Relaxed surfaces of HgHfO3 (R-3c)

Miller indices refer to the conventional cell with roughly a = 5.6 Å, c = 14.5 Å. A slab's termination, or an adsorbate's site, needn't be the most stable one. Unless it was free, the lattice is the bulk crystal's, which may come from another functional.

A (10-14) slab with OH added as an adsorbate (1 H, 12 Hf, 12 Hg and 37 O atoms, net moment 1 μB), relaxed in r2SCAN with the first 36 atoms held:
62
Lattice="8.0551 0 0 0 11.1893 0 0 0 23.0889" pbc="T T F"
O 4.844 1.099 6.292
O 0.817 4.493 6.292
Hg 6.551 0.082 6.372
Hg 2.523 5.511 6.372
O 4.274 6.557 6.363
O 0.247 10.225 6.363
O 2.055 8.137 7.08
O 6.083 8.645 7.08
O 2.307 2.241 7.273
O 6.335 3.352 7.273
Hg 6.054 5.626 7.334
Hg 2.026 11.156 7.334
Hf 4.34 2.582 7.506
Hf 0.312 3.01 7.506
Hf 4.118 8.339 7.472
Hf 0.091 8.442 7.472
O 7.973 1.173 8.491
O 3.945 4.419 8.491
O 7.687 6.667 8.458
O 3.659 10.115 8.458
O 4.615 1.668 9.209
O 0.588 3.924 9.209
O 4.381 7.373 9.165
O 0.353 9.409 9.165
Hf 8 0.017 10.168
O 2.027 0.421 10.244
Hg 2.027 2.569 10.244
Hg 6.054 3.024 10.244
O 6.054 5.172 10.244
Hf 3.972 5.576 10.168
O 2.027 6.226 10.244
Hg 6.054 8.35 10.244
Hg 2.027 8.432 10.244
O 6.054 10.556 10.244
Hf 4.109 0.017 10.32
Hf 0.081 5.576 10.32
O 7.477 1.673 11.282
O 3.457 3.941 11.313
O 7.744 7.388 11.325
O 3.633 9.435 11.384
O 4.498 6.789 11.915
O 4.195 1.196 11.98
O 0.136 4.427 12.025
O 0.317 10.219 12.048
Hf 7.809 2.576 12.97
Hf 3.753 2.957 12.969
Hf 7.913 8.399 13.001
Hg 5.989 5.625 13.133
O 1.775 2.073 13.151
O 5.777 3.385 13.22
Hf 4.085 8.406 13.214
Hg 2.047 10.951 13.155
O 6.05 8.883 13.377
O 1.902 8.621 13.494
Hg 1.472 5.493 14.121
O 7.876 6.656 14.085
Hg 5.561 0.216 14.188
O 3.121 4.387 14.237
O 3.845 10.339 14.197
O 7.275 1.201 14.274
O 4.084 7.054 14.672
H 3.865 6.121 14.808

A (10-14) slab with OH added as an adsorbate (1 H, 12 Hf, 12 Hg and 37 O atoms, net moment 1 μB), relaxed in r2SCAN with the first 36 atoms held:
62
Lattice="8.0551 0 0 0 11.1893 0 0 0 23.0889" pbc="T T F"
O 4.844 1.099 6.292
O 0.817 4.493 6.292
Hg 6.551 0.082 6.372
Hg 2.523 5.511 6.372
O 4.274 6.557 6.363
O 0.247 10.225 6.363
O 2.055 8.137 7.08
O 6.083 8.645 7.08
O 2.307 2.241 7.273
O 6.335 3.352 7.273
Hg 6.054 5.626 7.334
Hg 2.026 11.156 7.334
Hf 4.34 2.582 7.506
Hf 0.312 3.01 7.506
Hf 4.118 8.339 7.472
Hf 0.091 8.442 7.472
O 7.973 1.173 8.491
O 3.945 4.419 8.491
O 7.687 6.667 8.458
O 3.659 10.115 8.458
O 4.615 1.668 9.209
O 0.588 3.924 9.209
O 4.381 7.373 9.165
O 0.353 9.409 9.165
Hf 8 0.017 10.168
O 2.027 0.421 10.244
Hg 2.027 2.569 10.244
Hg 6.054 3.024 10.244
O 6.054 5.172 10.244
Hf 3.972 5.576 10.168
O 2.027 6.226 10.244
Hg 6.054 8.35 10.244
Hg 2.027 8.432 10.244
O 6.054 10.556 10.244
Hf 4.109 0.017 10.32
Hf 0.081 5.576 10.32
O 7.543 1.695 11.279
O 3.451 3.923 11.262
O 7.709 7.369 11.325
O 3.681 9.399 11.349
O 4.155 1.149 12.005
O 0.121 4.458 12.011
O 4.441 6.651 12.027
O 0.437 10.07 12.034
Hf 3.711 3.008 12.958
Hf 7.937 8.344 12.996
Hf 3.968 8.387 13.002
Hf 7.785 2.628 13.101
Hg 2.047 11.147 13.14
O 1.785 2.165 13.179
O 5.733 3.328 13.18
Hg 6.058 5.538 13.199
O 1.977 7.907 13.43
O 5.991 8.652 13.371
Hg 5.511 0.04 14.088
O 3.193 4.543 14.125
Hg 1.455 5.582 14.067
O 3.765 10.147 14.139
O 7.23 1.032 14.151
O 7.736 6.634 14.155
O 0.192 3.83 14.855
H 0.758 3.372 15.487

A (10-14) slab with OH added as an adsorbate (1 H, 12 Hf, 12 Hg and 37 O atoms, net moment 1 μB), relaxed in r2SCAN with the first 36 atoms held:
62
Lattice="8.0551 0 0 0 11.1893 0 0 0 23.0889" pbc="T T F"
O 4.844 1.099 6.292
O 0.817 4.493 6.292
Hg 6.551 0.082 6.372
Hg 2.523 5.511 6.372
O 4.274 6.557 6.363
O 0.247 10.225 6.363
O 2.055 8.137 7.08
O 6.083 8.645 7.08
O 2.307 2.241 7.273
O 6.335 3.352 7.273
Hg 6.054 5.626 7.334
Hg 2.026 11.156 7.334
Hf 4.34 2.582 7.506
Hf 0.312 3.01 7.506
Hf 4.118 8.339 7.472
Hf 0.091 8.442 7.472
O 7.973 1.173 8.491
O 3.945 4.419 8.491
O 7.687 6.667 8.458
O 3.659 10.115 8.458
O 4.615 1.668 9.209
O 0.588 3.924 9.209
O 4.381 7.373 9.165
O 0.353 9.409 9.165
Hf 8 0.017 10.168
O 2.027 0.421 10.244
Hg 2.027 2.569 10.244
Hg 6.054 3.024 10.244
O 6.054 5.172 10.244
Hf 3.972 5.576 10.168
O 2.027 6.226 10.244
Hg 6.054 8.35 10.244
Hg 2.027 8.432 10.244
O 6.054 10.556 10.244
Hf 4.109 0.017 10.32
Hf 0.081 5.576 10.32
O 7.344 1.607 11.281
O 3.541 3.904 11.288
O 7.78 7.408 11.309
O 3.68 9.412 11.329
O 4.174 1.155 11.98
O 0.014 4.472 12.026
O 4.459 6.687 12.02
O 0.51 10.19 12.139
O 1.611 2.435 12.763
Hf 7.633 2.594 12.932
Hf 8.048 8.334 13.017
Hf 3.964 8.445 13.008
Hf 3.721 2.937 13.075
Hg 6.037 5.646 13.156
Hg 1.966 0.119 13.284
O 5.734 3.366 13.298
O 2.023 8.13 13.435
O 6.075 8.666 13.358
Hg 5.74 11.17 14.05
Hg 1.509 5.518 14.129
O 7.828 6.584 14.135
O 7.419 1.072 14.192
O 3.212 4.522 14.176
O 3.974 10.143 14.167
O 3.04 1.49 14.616
H 3.561 0.842 15.109

A (10-14) slab (12 Hf, 12 Hg and 36 O atoms), relaxed in r2SCAN with the first 36 atoms held:
60
Lattice="8.0551 0 0 0 11.1893 0 0 0 23.0889" pbc="T T F"
O 4.844 1.099 6.292
O 0.817 4.493 6.292
Hg 6.551 0.082 6.372
Hg 2.523 5.511 6.372
O 4.274 6.557 6.363
O 0.247 10.225 6.363
O 2.055 8.137 7.08
O 6.083 8.645 7.08
O 2.307 2.241 7.273
O 6.335 3.352 7.273
Hg 6.054 5.626 7.334
Hg 2.026 11.156 7.334
Hf 4.34 2.582 7.506
Hf 0.312 3.01 7.506
Hf 4.118 8.339 7.472
Hf 0.091 8.442 7.472
O 7.973 1.173 8.491
O 3.945 4.419 8.491
O 7.687 6.667 8.458
O 3.659 10.115 8.458
O 4.615 1.668 9.209
O 0.588 3.924 9.209
O 4.381 7.373 9.165
O 0.353 9.409 9.165
Hf 8 0.017 10.168
O 2.027 0.421 10.244
Hg 2.027 2.569 10.244
Hg 6.054 3.024 10.244
O 6.054 5.172 10.244
Hf 3.972 5.576 10.168
O 2.027 6.226 10.244
Hg 6.054 8.35 10.244
Hg 2.027 8.432 10.244
O 6.054 10.556 10.244
Hf 4.109 0.017 10.32
Hf 0.081 5.576 10.32
O 7.494 1.669 11.279
O 3.466 3.924 11.28
O 7.728 7.374 11.323
O 3.699 9.409 11.323
O 4.137 1.172 11.997
O 0.109 4.422 11.998
O 4.423 6.67 12.029
O 0.395 10.113 12.028
Hf 7.771 2.583 12.981
Hf 3.745 3.01 12.982
Hf 7.991 8.339 13.017
Hf 3.964 8.445 13.018
Hg 6.056 5.626 13.15
O 1.749 2.243 13.215
O 5.778 3.351 13.218
Hg 2.027 11.159 13.152
O 2.001 8.141 13.41
O 6.028 8.644 13.41
Hg 5.564 0.082 14.114
Hg 1.534 5.51 14.115
O 7.838 6.555 14.122
O 3.811 10.229 14.122
O 7.273 1.095 14.193
O 3.241 4.494 14.196

A (10-14) slab (12 Hf, 12 Hg and 36 O atoms), relaxed in HSE06+D4 with the first 36 atoms held:
60
Lattice="8.0551 0 0 0 11.1893 0 0 0 23.0889" pbc="T T F"
O 4.844 1.099 6.292
O 0.817 4.493 6.292
Hg 6.551 0.082 6.372
Hg 2.523 5.511 6.372
O 4.274 6.557 6.363
O 0.247 10.225 6.363
O 2.055 8.137 7.08
O 6.083 8.645 7.08
O 2.307 2.241 7.273
O 6.335 3.352 7.273
Hg 6.054 5.626 7.334
Hg 2.026 11.156 7.334
Hf 4.34 2.582 7.506
Hf 0.312 3.01 7.506
Hf 4.118 8.339 7.472
Hf 0.091 8.442 7.472
O 7.973 1.173 8.491
O 3.945 4.419 8.491
O 7.687 6.667 8.458
O 3.659 10.115 8.458
O 4.615 1.668 9.209
O 0.588 3.924 9.209
O 4.381 7.373 9.165
O 0.353 9.409 9.165
Hf 8 0.017 10.168
O 2.027 0.421 10.244
Hg 2.027 2.569 10.244
Hg 6.054 3.024 10.244
O 6.054 5.172 10.244
Hf 3.972 5.576 10.168
O 2.027 6.226 10.244
Hg 6.054 8.35 10.244
Hg 2.027 8.432 10.244
O 6.054 10.556 10.244
Hf 4.109 0.017 10.32
Hf 0.081 5.576 10.32
O 7.478 1.675 11.261
O 3.45 3.917 11.261
O 7.716 7.379 11.301
O 3.689 9.402 11.301
O 4.126 1.173 11.993
O 0.099 4.419 11.993
O 4.425 6.661 12.028
O 0.398 10.121 12.028
Hf 7.75 2.579 12.964
Hf 3.722 3.014 12.964
Hf 7.983 8.338 12.995
Hf 3.956 8.443 12.995
Hg 6.054 5.617 13.12
Hg 2.026 11.165 13.12
O 1.727 2.223 13.179
O 5.754 3.37 13.179
O 1.992 8.126 13.371
O 6.02 8.655 13.371
Hg 5.541 0.07 14.088
Hg 1.513 5.522 14.088
O 7.819 6.556 14.085
O 3.791 10.226 14.085
O 7.221 1.112 14.176
O 3.193 4.48 14.176
